Relaxed structures from a DFT study of HfCl4 adsorbed on chlorinated monoclinic HfO2(-111), with 2.3 terminal Cl and 6.9 bridging Cl per nm²

They can include metastable forms and reference structures, such as a clean host or a free molecule. Learned potentials proposed many of the starting structures, and made any amorphous part.

A slab (Cl28Hf37O60), relaxed in r2SCAN+rVV10 with the first 42 atoms held:
125
Lattice="11.8704 0 0 -4.9449 11.0328 0 0 0 30" pbc="T T F"
Cl 4.512 2.11 6
Cl -1.092 5.788 6.001
Cl 5.172 9.465 6
Cl -0.351 2.509 6.469
Cl 5.913 6.187 6.468
Cl 0.31 9.863 6.469
Cl 7.944 3.608 6.684
Cl 2.34 7.286 6.684
Cl -3.265 10.963 6.684
Cl 7.888 0.628 6.99
Cl 2.283 4.305 6.99
Cl -3.322 7.982 6.99
O 10.39 0.469 8.192
Hf 9.594 2.335 8.177
O 4.785 4.146 8.191
Hf 3.989 6.012 8.177
O -0.821 7.824 8.192
Hf -1.616 9.69 8.177
Hf 3.752 2.41 8.281
Hf -1.853 6.087 8.281
Hf 4.412 9.765 8.281
O 4.139 0.48 8.472
O -1.466 4.158 8.473
O 4.799 7.835 8.473
Hf 6.124 0.074 8.667
Hf 0.519 3.752 8.666
Hf 6.784 7.429 8.666
O 1.78 2.051 8.759
O 8.045 5.728 8.76
O 2.44 9.406 8.759
Hf 0.452 0.42 8.874
Hf 6.717 4.098 8.874
Hf 1.112 7.775 8.874
O 5.896 2.092 9.122
O 0.29 5.77 9.122
O 6.556 9.447 9.122
O -0.585 2.196 9.509
O 5.68 5.873 9.509
O 0.076 9.551 9.509
O 8.383 2.891 9.671
O 2.778 6.569 9.671
O -2.828 10.246 9.671
O 3.762 2.92 10.388
O -1.847 6.601 10.388
O 4.419 10.275 10.388
O 6.625 0.19 10.746
O 1.02 3.868 10.745
O 7.282 7.545 10.747
O 0.229 0.289 10.985
O 6.494 3.966 10.986
O 0.891 7.646 10.985
Hf 5.447 2.027 11.273
Hf -0.171 5.714 11.285
Hf 6.099 9.387 11.283
O -1.413 4.087 11.448
O 4.194 0.411 11.451
O 4.851 7.763 11.452
Hf -0.275 2.314 11.623
Hf 5.992 5.992 11.624
Hf 0.387 9.671 11.627
Hf 8.528 3.479 11.668
Hf 2.922 7.155 11.67
Hf -2.683 10.833 11.668
O 9.672 1.692 11.828
O 4.065 5.364 11.833
O -1.537 9.048 11.828
Hf 8.432 0.06 11.983
Hf 2.81 3.741 11.969
Hf -2.781 7.419 11.983
O 1.755 1.82 12.292
O 8.02 5.5 12.294
O 2.414 9.174 12.302
O 7.239 1.907 12.514
O 1.629 5.587 12.516
O -3.97 9.265 12.513
O 4.498 2.839 12.88
O -1.109 6.524 12.883
O 5.157 10.199 12.88
O -0.118 2.908 13.64
O 6.136 6.577 13.644
O 0.536 10.265 13.647
O 8.851 3.588 13.748
O -2.363 10.946 13.75
O 3.241 7.253 13.754
O 7.977 0.003 14.149
O 2.378 3.678 14.13
O -3.237 7.357 14.146
Hf 1.544 1.674 14.413
Hf 7.818 5.359 14.413
Hf 2.207 9.033 14.42
O 0.207 0.057 14.499
O 6.477 3.74 14.476
O 0.869 7.416 14.512
Hf 7.742 2.023 14.571
Hf 2.125 5.699 14.572
Hf -3.477 9.379 14.574
O 9.725 1.623 14.8
O 4.109 5.288 14.839
O -1.49 8.98 14.802
Hf 4.512 3.356 14.92
Hf -1.103 7.049 15
Hf 5.162 10.724 14.993
O 3.458 1.634 15.132
Hf -1.348 3.445 15.139
O -2.136 5.308 15.113
Hf 4.913 7.118 15.145
O 4.128 8.982 15.104
Hf -0.695 10.799 15.148
Cl 5.972 1.512 16.255
Cl 0.386 5.143 16.269
Cl 6.642 8.811 16.264
Cl 0.316 2.166 16.603
Cl 6.575 5.829 16.605
Cl 0.983 9.555 16.61
Cl 8.589 3.26 16.801
Cl 2.977 6.956 16.81
Cl -2.65 10.601 16.788
Cl 3.694 3.704 17.267
Cl -1.81 7.349 17.286
Cl 4.451 11.024 17.28
Cl 4.326 1.002 19.286
Cl 1.564 3.87 19.794
Hf 3.772 3.153 20.028
Cl 5.454 4.759 19.955
Cl 3.767 2.736 22.293

A slab (Cl28Hf37O60), relaxed in r2SCAN+rVV10 with the first 42 atoms held:
125
Lattice="11.8704 0 0 -4.9449 11.0328 0 0 0 30" pbc="T T F"
Cl 4.512 2.11 6
Cl -1.092 5.788 6.001
Cl 5.172 9.465 6
Cl -0.351 2.509 6.469
Cl 5.913 6.187 6.468
Cl 0.31 9.863 6.469
Cl 7.944 3.608 6.684
Cl 2.34 7.286 6.684
Cl -3.265 10.963 6.684
Cl 7.888 0.628 6.99
Cl 2.283 4.305 6.99
Cl -3.322 7.982 6.99
O 10.39 0.469 8.192
Hf 9.594 2.335 8.177
O 4.785 4.146 8.191
Hf 3.989 6.012 8.177
O -0.821 7.824 8.192
Hf -1.616 9.69 8.177
Hf 3.752 2.41 8.281
Hf -1.853 6.087 8.281
Hf 4.412 9.765 8.281
O 4.139 0.48 8.472
O -1.466 4.158 8.473
O 4.799 7.835 8.473
Hf 6.124 0.074 8.667
Hf 0.519 3.752 8.666
Hf 6.784 7.429 8.666
O 1.78 2.051 8.759
O 8.045 5.728 8.76
O 2.44 9.406 8.759
Hf 0.452 0.42 8.874
Hf 6.717 4.098 8.874
Hf 1.112 7.775 8.874
O 5.896 2.092 9.122
O 0.29 5.77 9.122
O 6.556 9.447 9.122
O -0.585 2.196 9.509
O 5.68 5.873 9.509
O 0.076 9.551 9.509
O 8.383 2.891 9.671
O 2.778 6.569 9.671
O -2.828 10.246 9.671
O 3.759 2.92 10.387
O -1.843 6.597 10.389
O 4.419 10.279 10.388
O 6.623 0.19 10.748
O 1.019 3.868 10.746
O 7.285 7.545 10.746
O 0.231 0.29 10.985
O 6.495 3.967 10.984
O 0.888 7.643 10.986
Hf 5.439 2.032 11.284
Hf -0.159 5.704 11.275
Hf 6.095 9.391 11.284
O 4.853 7.764 11.448
O 4.191 0.408 11.451
O -1.412 4.089 11.451
Hf -0.273 2.316 11.626
Hf 5.991 5.991 11.623
Hf 0.387 9.67 11.624
Hf 8.527 3.478 11.668
Hf 2.923 7.157 11.667
Hf -2.683 10.832 11.669
O 9.674 1.693 11.827
O 4.067 5.369 11.827
O -1.539 9.041 11.834
Hf 8.429 0.065 11.983
Hf 2.827 3.738 11.982
Hf -2.794 7.417 11.971
O 1.754 1.818 12.301
O 8.02 5.498 12.293
O 2.415 9.178 12.293
O 7.241 1.911 12.514
O 1.635 5.586 12.513
O -3.975 9.263 12.515
O 4.497 2.845 12.88
O -1.108 6.514 12.882
O 5.157 10.203 12.882
O -0.125 2.91 13.646
O 6.149 6.586 13.641
O 0.531 10.253 13.644
O 3.247 7.267 13.747
O 8.847 3.592 13.751
O -2.363 10.928 13.753
O 7.972 0.003 14.146
O 2.373 3.681 14.145
O -3.227 7.355 14.134
Hf 1.547 1.677 14.417
Hf 7.809 5.352 14.415
Hf 2.214 9.037 14.412
O 0.21 0.06 14.509
O 6.47 3.736 14.5
O 0.873 7.417 14.477
Hf 7.731 2.024 14.577
Hf 2.139 5.701 14.569
Hf -3.48 9.377 14.571
O 9.719 1.625 14.798
O 4.122 5.303 14.798
O -1.497 8.964 14.848
Hf -1.091 7.032 14.926
Hf 4.498 3.37 14.995
Hf 5.163 10.728 14.997
O 3.468 1.625 15.097
Hf -1.355 3.443 15.147
O -2.148 5.311 15.136
Hf 4.918 7.124 15.139
O 4.132 8.987 15.109
Hf -0.691 10.795 15.144
Cl 0.374 5.182 16.246
Cl 5.974 1.467 16.269
Cl 6.653 8.821 16.271
Cl 0.319 2.192 16.607
Cl 6.578 5.843 16.608
Cl 0.978 9.516 16.601
Cl 8.557 3.243 16.786
Cl 2.983 6.946 16.798
Cl -2.627 10.632 16.81
Cl 3.734 3.671 17.267
Cl -1.887 7.362 17.283
Cl 4.447 11.03 17.282
Cl -1.185 4.55 19.21
Cl 0.165 8.198 19.833
Hf -1.611 6.706 20.017
Cl 8.073 7.517 19.958
Cl -1.472 6.253 22.27

A slab (Cl28Hf37O60), relaxed in r2SCAN+rVV10 with the first 42 atoms held:
125
Lattice="11.8704 0 0 -4.9449 11.0328 0 0 0 30" pbc="T T F"
Cl 4.512 2.11 6
Cl -1.092 5.788 6.001
Cl 5.172 9.465 6
Cl -0.351 2.509 6.469
Cl 5.913 6.187 6.468
Cl 0.31 9.863 6.469
Cl 7.944 3.608 6.684
Cl 2.34 7.286 6.684
Cl -3.265 10.963 6.684
Cl 7.888 0.628 6.99
Cl 2.283 4.305 6.99
Cl -3.322 7.982 6.99
O 10.39 0.469 8.192
Hf 9.594 2.335 8.177
O 4.785 4.146 8.191
Hf 3.989 6.012 8.177
O -0.821 7.824 8.192
Hf -1.616 9.69 8.177
Hf 3.752 2.41 8.281
Hf -1.853 6.087 8.281
Hf 4.412 9.765 8.281
O 4.139 0.48 8.472
O -1.466 4.158 8.473
O 4.799 7.835 8.473
Hf 6.124 0.074 8.667
Hf 0.519 3.752 8.666
Hf 6.784 7.429 8.666
O 1.78 2.051 8.759
O 8.045 5.728 8.76
O 2.44 9.406 8.759
Hf 0.452 0.42 8.874
Hf 6.717 4.098 8.874
Hf 1.112 7.775 8.874
O 5.896 2.092 9.122
O 0.29 5.77 9.122
O 6.556 9.447 9.122
O -0.585 2.196 9.509
O 5.68 5.873 9.509
O 0.076 9.551 9.509
O 8.383 2.891 9.671
O 2.778 6.569 9.671
O -2.828 10.246 9.671
O 3.759 2.922 10.389
O -1.846 6.598 10.388
O 4.42 10.277 10.388
O 6.624 0.19 10.747
O 1.019 3.868 10.747
O 7.284 7.545 10.747
O 0.23 0.29 10.985
O 6.495 3.967 10.985
O 0.89 7.643 10.985
Hf 5.438 2.033 11.284
Hf -0.166 5.709 11.283
Hf 6.098 9.388 11.284
O 4.191 0.409 11.45
O -1.413 4.087 11.452
O 4.852 7.764 11.452
Hf -0.272 2.316 11.623
Hf 5.992 5.992 11.623
Hf 0.387 9.67 11.621
Hf 8.528 3.477 11.667
Hf 2.923 7.153 11.667
Hf -2.683 10.832 11.667
O 9.672 1.692 11.829
O 4.067 5.368 11.828
O -1.539 9.047 11.828
Hf 8.43 0.062 11.98
Hf 2.824 3.739 11.984
Hf -2.783 7.418 11.979
O 1.755 1.82 12.297
O 8.021 5.497 12.296
O 2.415 9.174 12.293
O 7.239 1.909 12.517
O 1.633 5.584 12.518
O -3.973 9.264 12.516
O 4.497 2.844 12.884
O -1.107 6.522 12.883
O 5.157 10.199 12.883
O -0.123 2.905 13.644
O 6.143 6.581 13.643
O 0.538 10.262 13.64
O 8.845 3.586 13.751
O 3.24 7.261 13.751
O -2.366 10.94 13.751
O 7.977 0.001 14.143
O 2.369 3.678 14.15
O -3.234 7.356 14.142
Hf 1.548 1.676 14.414
Hf 7.813 5.355 14.413
Hf 2.21 9.032 14.407
O 0.206 0.058 14.507
O 6.474 3.736 14.508
O 0.87 7.412 14.503
Hf 7.732 2.022 14.571
Hf 2.127 5.698 14.576
Hf -3.479 9.377 14.573
O 9.717 1.623 14.811
O 4.112 5.298 14.808
O -1.492 8.978 14.808
Hf 4.502 3.368 14.995
Hf -1.103 7.047 14.982
Hf 5.159 10.724 14.991
O 3.466 1.627 15.114
Hf -1.353 3.444 15.138
O -2.139 5.307 15.111
Hf 4.912 7.12 15.138
O 4.124 8.983 15.112
Hf -0.691 10.798 15.135
Cl 5.989 1.464 16.263
Cl 0.375 5.159 16.276
Cl 6.642 8.823 16.266
Cl 0.316 2.175 16.608
Cl 6.578 5.845 16.607
Cl 0.978 9.516 16.596
Cl 8.591 3.263 16.812
Cl 2.989 6.935 16.812
Cl -2.634 10.616 16.8
Cl 3.785 3.658 17.29
Cl -1.87 7.349 17.271
Cl 4.439 11.02 17.287
Cl 4.66 0.251 19.461
Cl 0.689 7.636 19.812
Cl -2.927 8.76 20.423
Hf -0.698 9.307 20.583
Cl -0.215 9.653 22.802

A slab (Cl28Hf37O60), relaxed in r2SCAN+rVV10 with the first 42 atoms held:
125
Lattice="11.8704 0 0 -4.9449 11.0328 0 0 0 30" pbc="T T F"
Cl 4.512 2.11 6
Cl -1.092 5.788 6.001
Cl 5.172 9.465 6
Cl -0.351 2.509 6.469
Cl 5.913 6.187 6.468
Cl 0.31 9.863 6.469
Cl 7.944 3.608 6.684
Cl 2.34 7.286 6.684
Cl -3.265 10.963 6.684
Cl 7.888 0.628 6.99
Cl 2.283 4.305 6.99
Cl -3.322 7.982 6.99
O 10.39 0.469 8.192
Hf 9.594 2.335 8.177
O 4.785 4.146 8.191
Hf 3.989 6.012 8.177
O -0.821 7.824 8.192
Hf -1.616 9.69 8.177
Hf 3.752 2.41 8.281
Hf -1.853 6.087 8.281
Hf 4.412 9.765 8.281
O 4.139 0.48 8.472
O -1.466 4.158 8.473
O 4.799 7.835 8.473
Hf 6.124 0.074 8.667
Hf 0.519 3.752 8.666
Hf 6.784 7.429 8.666
O 1.78 2.051 8.759
O 8.045 5.728 8.76
O 2.44 9.406 8.759
Hf 0.452 0.42 8.874
Hf 6.717 4.098 8.874
Hf 1.112 7.775 8.874
O 5.896 2.092 9.122
O 0.29 5.77 9.122
O 6.556 9.447 9.122
O -0.585 2.196 9.509
O 5.68 5.873 9.509
O 0.076 9.551 9.509
O 8.383 2.891 9.671
O 2.778 6.569 9.671
O -2.828 10.246 9.671
O 3.762 2.92 10.388
O -1.847 6.601 10.387
O 4.419 10.275 10.387
O 6.625 0.19 10.746
O 1.02 3.868 10.745
O 7.282 7.545 10.748
O 0.229 0.289 10.985
O 6.494 3.965 10.986
O 0.891 7.646 10.986
Hf 5.447 2.027 11.274
Hf -0.171 5.714 11.284
Hf 6.099 9.387 11.283
O -1.412 4.087 11.448
O 4.194 0.411 11.451
O 4.85 7.762 11.453
Hf -0.275 2.314 11.623
Hf 5.992 5.992 11.624
Hf 0.386 9.671 11.627
Hf 8.528 3.479 11.668
Hf 2.921 7.155 11.67
Hf -2.683 10.833 11.667
O 9.672 1.692 11.828
O 4.065 5.363 11.834
O -1.537 9.049 11.827
Hf 8.432 0.06 11.982
Hf 2.811 3.741 11.97
Hf -2.782 7.42 11.982
O 1.755 1.821 12.293
O 8.02 5.5 12.294
O 2.415 9.173 12.302
O 7.24 1.908 12.513
O 1.629 5.586 12.516
O -3.97 9.265 12.513
O 4.498 2.838 12.882
O -1.11 6.525 12.882
O 5.158 10.2 12.88
O -0.117 2.909 13.641
O 6.135 6.576 13.645
O 0.536 10.265 13.646
O 8.852 3.589 13.747
O -2.364 10.947 13.75
O 3.241 7.25 13.754
O 7.978 0.003 14.146
O 2.378 3.678 14.132
O -3.238 7.357 14.145
Hf 1.543 1.674 14.414
Hf 7.818 5.359 14.413
Hf 2.206 9.032 14.419
O 0.206 0.058 14.499
O 6.478 3.741 14.477
O 0.869 7.415 14.511
Hf 7.744 2.023 14.569
Hf 2.125 5.699 14.572
Hf -3.478 9.379 14.575
O 9.726 1.624 14.801
O 4.108 5.287 14.848
O -1.49 8.98 14.797
Hf 4.513 3.355 14.924
Hf -1.104 7.051 14.998
Hf 5.161 10.723 14.992
O 3.458 1.634 15.133
Hf -1.347 3.446 15.14
O -2.134 5.308 15.112
Hf 4.913 7.117 15.146
O 4.128 8.98 15.099
Hf -0.695 10.799 15.148
Cl 5.977 1.507 16.247
Cl 0.386 5.147 16.273
Cl 6.637 8.819 16.265
Cl 0.316 2.168 16.606
Cl 6.58 5.836 16.604
Cl 0.98 9.55 16.608
Cl 8.587 3.264 16.801
Cl 2.978 6.957 16.812
Cl -2.653 10.601 16.784
Cl 3.704 3.687 17.277
Cl -1.827 7.358 17.278
Cl 4.416 11.024 17.271
Cl 4.419 0.9 19.219
Cl 1.682 3.745 19.889
Cl 5.599 4.622 19.895
Hf 3.9 3.037 20.02
Cl 3.997 2.581 22.275

A slab (Cl28Hf37O60), relaxed in r2SCAN+rVV10 with the first 42 atoms held:
125
Lattice="11.8704 0 0 -4.9449 11.0328 0 0 0 30" pbc="T T F"
Cl 4.512 2.11 6
Cl -1.092 5.788 6.001
Cl 5.172 9.465 6
Cl -0.351 2.509 6.469
Cl 5.913 6.187 6.468
Cl 0.31 9.863 6.469
Cl 7.944 3.608 6.684
Cl 2.34 7.286 6.684
Cl -3.265 10.963 6.684
Cl 7.888 0.628 6.99
Cl 2.283 4.305 6.99
Cl -3.322 7.982 6.99
O 10.39 0.469 8.192
Hf 9.594 2.335 8.177
O 4.785 4.146 8.191
Hf 3.989 6.012 8.177
O -0.821 7.824 8.192
Hf -1.616 9.69 8.177
Hf 3.752 2.41 8.281
Hf -1.853 6.087 8.281
Hf 4.412 9.765 8.281
O 4.139 0.48 8.472
O -1.466 4.158 8.473
O 4.799 7.835 8.473
Hf 6.124 0.074 8.667
Hf 0.519 3.752 8.666
Hf 6.784 7.429 8.666
O 1.78 2.051 8.759
O 8.045 5.728 8.76
O 2.44 9.406 8.759
Hf 0.452 0.42 8.874
Hf 6.717 4.098 8.874
Hf 1.112 7.775 8.874
O 5.896 2.092 9.122
O 0.29 5.77 9.122
O 6.556 9.447 9.122
O -0.585 2.196 9.509
O 5.68 5.873 9.509
O 0.076 9.551 9.509
O 8.383 2.891 9.671
O 2.778 6.569 9.671
O -2.828 10.246 9.671
O 3.759 2.922 10.389
O -1.845 6.598 10.388
O 4.42 10.277 10.388
O 6.624 0.19 10.748
O 1.019 3.868 10.747
O 7.284 7.545 10.747
O 0.23 0.29 10.985
O 6.495 3.967 10.985
O 0.89 7.643 10.985
Hf 5.438 2.033 11.284
Hf -0.166 5.709 11.282
Hf 6.098 9.388 11.284
O 4.191 0.409 11.45
O -1.413 4.087 11.452
O 4.852 7.764 11.451
Hf -0.272 2.316 11.622
Hf 5.992 5.992 11.623
Hf 0.387 9.67 11.622
Hf 8.528 3.477 11.667
Hf 2.923 7.153 11.667
Hf -2.683 10.832 11.667
O 9.673 1.692 11.829
O 4.067 5.368 11.829
O -1.538 9.046 11.828
Hf 8.43 0.062 11.981
Hf 2.825 3.739 11.983
Hf -2.783 7.418 11.979
O 1.755 1.82 12.297
O 8.02 5.497 12.295
O 2.415 9.174 12.294
O 7.239 1.909 12.516
O 1.633 5.584 12.518
O -3.972 9.264 12.515
O 4.497 2.843 12.885
O -1.108 6.522 12.882
O 5.157 10.198 12.883
O -0.123 2.905 13.643
O 6.142 6.581 13.643
O 0.538 10.262 13.641
O 8.844 3.586 13.751
O 3.24 7.262 13.751
O -2.366 10.94 13.75
O 7.977 0.001 14.144
O 2.37 3.678 14.149
O -3.234 7.356 14.141
Hf 1.547 1.677 14.413
Hf 7.812 5.355 14.412
Hf 2.209 9.032 14.409
O 0.207 0.058 14.507
O 6.473 3.736 14.509
O 0.869 7.413 14.502
Hf 7.732 2.022 14.571
Hf 2.127 5.699 14.575
Hf -3.479 9.377 14.572
O 9.717 1.623 14.809
O 4.112 5.299 14.81
O -1.492 8.978 14.807
Hf 4.501 3.368 14.995
Hf -1.104 7.047 14.979
Hf 5.16 10.724 14.992
O 3.464 1.628 15.115
Hf -1.353 3.444 15.137
O -2.14 5.307 15.111
Hf 4.912 7.12 15.138
O 4.124 8.983 15.114
Hf -0.692 10.799 15.136
Cl 5.988 1.463 16.264
Cl 0.375 5.157 16.273
Cl 6.644 8.821 16.266
Cl 0.316 2.174 16.607
Cl 6.578 5.844 16.607
Cl 0.977 9.516 16.599
Cl 8.591 3.261 16.811
Cl 2.987 6.935 16.813
Cl -2.634 10.615 16.8
Cl 3.785 3.661 17.29
Cl -1.86 7.348 17.27
Cl 4.445 11.023 17.287
Cl 4.67 0.355 19.438
Cl 0.639 7.736 19.906
Cl -2.981 8.916 20.343
Hf -0.753 9.441 20.586
Cl -0.358 9.83 22.815

A slab (Cl28Hf37O60), relaxed in r2SCAN+rVV10 with the first 42 atoms held:
125
Lattice="11.8704 0 0 -4.9449 11.0328 0 0 0 30" pbc="T T F"
Cl 4.512 2.11 6
Cl -1.092 5.788 6.001
Cl 5.172 9.465 6
Cl -0.351 2.509 6.469
Cl 5.913 6.187 6.468
Cl 0.31 9.863 6.469
Cl 7.944 3.608 6.684
Cl 2.34 7.286 6.684
Cl -3.265 10.963 6.684
Cl 7.888 0.628 6.99
Cl 2.283 4.305 6.99
Cl -3.322 7.982 6.99
O 10.39 0.469 8.192
Hf 9.594 2.335 8.177
O 4.785 4.146 8.191
Hf 3.989 6.012 8.177
O -0.821 7.824 8.192
Hf -1.616 9.69 8.177
Hf 3.752 2.41 8.281
Hf -1.853 6.087 8.281
Hf 4.412 9.765 8.281
O 4.139 0.48 8.472
O -1.466 4.158 8.473
O 4.799 7.835 8.473
Hf 6.124 0.074 8.667
Hf 0.519 3.752 8.666
Hf 6.784 7.429 8.666
O 1.78 2.051 8.759
O 8.045 5.728 8.76
O 2.44 9.406 8.759
Hf 0.452 0.42 8.874
Hf 6.717 4.098 8.874
Hf 1.112 7.775 8.874
O 5.896 2.092 9.122
O 0.29 5.77 9.122
O 6.556 9.447 9.122
O -0.585 2.196 9.509
O 5.68 5.873 9.509
O 0.076 9.551 9.509
O 8.383 2.891 9.671
O 2.778 6.569 9.671
O -2.828 10.246 9.671
O 3.76 2.922 10.388
O -1.845 6.599 10.388
O 4.419 10.277 10.388
O 6.624 0.19 10.748
O 1.019 3.868 10.747
O 7.284 7.545 10.747
O 0.23 0.289 10.985
O 6.495 3.967 10.985
O 0.89 7.644 10.985
Hf 5.438 2.033 11.284
Hf -0.166 5.71 11.284
Hf 6.097 9.388 11.283
O 4.192 0.409 11.45
O -1.414 4.087 11.45
O 4.852 7.764 11.451
Hf -0.273 2.315 11.622
Hf 5.993 5.993 11.623
Hf 0.388 9.67 11.621
Hf 8.527 3.477 11.667
Hf 2.923 7.154 11.667
Hf -2.682 10.833 11.666
O 9.672 1.691 11.828
O 4.067 5.369 11.828
O -1.538 9.047 11.83
Hf 8.43 0.062 11.983
Hf 2.825 3.74 11.982
Hf -2.781 7.416 11.98
O 1.755 1.82 12.295
O 8.02 5.497 12.296
O 2.414 9.175 12.295
O 7.238 1.908 12.518
O 1.634 5.586 12.518
O -3.972 9.263 12.514
O 4.497 2.844 12.884
O -1.108 6.521 12.884
O 5.156 10.197 12.884
O -0.124 2.907 13.639
O 6.142 6.581 13.643
O 0.537 10.263 13.641
O 8.843 3.586 13.751
O 3.24 7.263 13.752
O -2.366 10.941 13.75
O 7.974 0.001 14.148
O 2.369 3.678 14.147
O -3.233 7.356 14.143
Hf 1.547 1.679 14.411
Hf 7.811 5.355 14.413
Hf 2.209 9.033 14.412
O 0.207 0.059 14.505
O 6.472 3.735 14.511
O 0.867 7.414 14.507
Hf 7.73 2.023 14.574
Hf 2.126 5.7 14.574
Hf -3.482 9.377 14.564
O 9.715 1.623 14.808
O 4.111 5.3 14.809
O -1.498 8.981 14.818
Hf 4.499 3.369 14.995
Hf -1.106 7.048 14.993
Hf 5.16 10.725 14.994
O 3.465 1.627 15.112
Hf -1.354 3.444 15.135
O -2.143 5.308 15.115
Hf 4.911 7.121 15.138
O 4.122 8.985 15.118
Hf -0.689 10.798 15.134
Cl 5.984 1.467 16.272
Cl 0.378 5.148 16.268
Cl 6.647 8.819 16.255
Cl 0.311 2.171 16.599
Cl 6.578 5.845 16.609
Cl 0.977 9.522 16.601
Cl 8.592 3.258 16.811
Cl 2.986 6.935 16.812
Cl -2.63 10.626 16.81
Cl 3.773 3.66 17.287
Cl -1.823 7.345 17.289
Cl 4.464 11.021 17.294
Cl 7.602 8.99 19.699
Cl -0.6 10.101 19.815
Cl 1.573 1.632 19.91
Hf -2.756 10.53 20.512
Cl -2.795 10.401 22.805
